Relaxed surfaces of ZrAl3 (I4/mmm)

Miller indices refer to the conventional cell with roughly a = 4.0 Å, c = 17.3 Å. A slab's termination, or an adsorbate's site, needn't be the most stable one. Unless it was free, the lattice is the bulk crystal's, which may come from another functional.

A (114) slab with CH3 added as an adsorbate (Al48CH3Zr16), relaxed in r2SCAN with the first 32 atoms held:
68
Lattice="2.8288 10.3066 0 -11.3154 0 0 0 0 22.2087" pbc="T T F"
Al -7.091 9.551 6.041
Al -4.225 9.551 6.041
Al -1.433 9.551 6.041
Al 1.433 9.551 6.041
Al -8.487 7.037 6.147
Al -2.829 7.037 6.147
Al -8.487 2.027 6.237
Al -2.829 2.027 6.237
Zr -5.658 1.75 6.319
Zr 0 1.75 6.319
Al -9.937 4.421 6.442
Al -7.036 4.421 6.442
Al -4.28 4.421 6.442
Al -1.378 4.421 6.442
Zr -5.658 7.05 6.453
Zr 0 7.05 6.453
Zr -8.487 0.188 8.522
Zr -2.829 0.188 8.522
Al -5.658 0.238 8.632
Al 0 0.238 8.632
Al -7.093 8.014 8.612
Al -4.222 8.014 8.612
Al -1.435 8.014 8.612
Al 1.435 8.014 8.612
Al -9.911 2.82 8.71
Al -7.062 2.82 8.71
Al -4.254 2.82 8.71
Al -1.404 2.82 8.71
Al -5.658 5.374 8.738
Al 0 5.374 8.738
Zr -8.487 5.506 8.79
Zr -2.829 5.506 8.79
Zr -8.477 8.89 10.931
Zr -2.827 8.903 10.92
Al -9.896 1.282 11.003
Al -7.115 1.258 10.978
Al -4.198 1.263 10.972
Al -1.414 1.269 11.002
Al -5.657 9.032 10.973
Al 0.009 9.023 10.969
Al -8.499 3.866 11.106
Al -2.84 3.872 11.083
Al -7.087 6.403 11.08
Al -4.227 6.394 11.095
Al -1.447 6.389 11.099
Al 1.422 6.39 11.087
Zr -5.674 3.903 11.23
Zr -0.02 3.907 11.159
Zr -0.003 7.357 13.249
Al -5.622 1.871 13.29
Zr -5.661 7.358 13.257
Al -4.302 9.948 13.294
Al -1.342 9.932 13.282
Al -7.016 10.005 13.273
Al 1.407 9.98 13.274
Zr -2.814 2.344 13.378
Al 0.023 2.108 13.48
Zr -8.437 2.406 13.454
Al -9.941 4.863 13.566
Al -4.192 4.884 13.625
Al -8.49 7.341 13.566
Al -2.828 7.372 13.556
Al -1.43 4.845 13.679
Al -7.077 4.865 13.73
C -7.335 3.639 15.44
H -8.039 2.815 15.686
H -6.357 3.326 15.814
H -7.688 4.449 16.087

A (114) slab with CH3 added as an adsorbate (Al48CH3Zr16), relaxed in r2SCAN with the first 32 atoms held:
68
Lattice="2.8288 10.3066 0 -11.3154 0 0 0 0 22.2087" pbc="T T F"
Al -7.091 9.551 6.041
Al -4.225 9.551 6.041
Al -1.433 9.551 6.041
Al 1.433 9.551 6.041
Al -8.487 7.037 6.147
Al -2.829 7.037 6.147
Al -8.487 2.027 6.237
Al -2.829 2.027 6.237
Zr -5.658 1.75 6.319
Zr 0 1.75 6.319
Al -9.937 4.421 6.442
Al -7.036 4.421 6.442
Al -4.28 4.421 6.442
Al -1.378 4.421 6.442
Zr -5.658 7.05 6.453
Zr 0 7.05 6.453
Zr -8.487 0.188 8.522
Zr -2.829 0.188 8.522
Al -5.658 0.238 8.632
Al 0 0.238 8.632
Al -7.093 8.014 8.612
Al -4.222 8.014 8.612
Al -1.435 8.014 8.612
Al 1.435 8.014 8.612
Al -9.911 2.82 8.71
Al -7.062 2.82 8.71
Al -4.254 2.82 8.71
Al -1.404 2.82 8.71
Al -5.658 5.374 8.738
Al 0 5.374 8.738
Zr -8.487 5.506 8.79
Zr -2.829 5.506 8.79
Zr -8.496 8.893 10.892
Zr -2.832 8.898 10.922
Al -9.922 1.266 11.028
Al -7.107 1.274 11.003
Al -4.23 1.283 11.006
Al -1.424 1.269 11.001
Al -5.664 9.024 10.965
Al -0.001 9.04 10.971
Al -8.475 3.838 11.075
Al -2.815 3.862 11.087
Al -7.104 6.384 11.107
Al -4.218 6.388 11.1
Al -1.434 6.385 11.108
Al 1.421 6.405 11.068
Zr -5.652 3.914 11.193
Zr 0.022 3.895 11.23
Zr 0.008 7.386 13.25
Al -7.054 9.946 13.22
Zr -5.646 7.36 13.258
Al -4.301 9.984 13.265
Al -1.373 9.983 13.27
Al 1.423 10.022 13.274
Al -5.673 2.048 13.449
Zr -2.813 2.347 13.397
Zr -8.561 2.37 13.477
Al -9.829 4.983 13.532
Al -8.474 7.423 13.562
Al -2.821 7.368 13.571
Al 0.013 2.129 13.67
Al -7.085 4.872 13.661
Al -4.212 4.858 13.661
Al -1.41 4.851 13.696
C -10.102 2.413 15.456
H -9.037 2.243 15.729
H -10.378 3.346 15.95
H -10.626 1.606 15.976
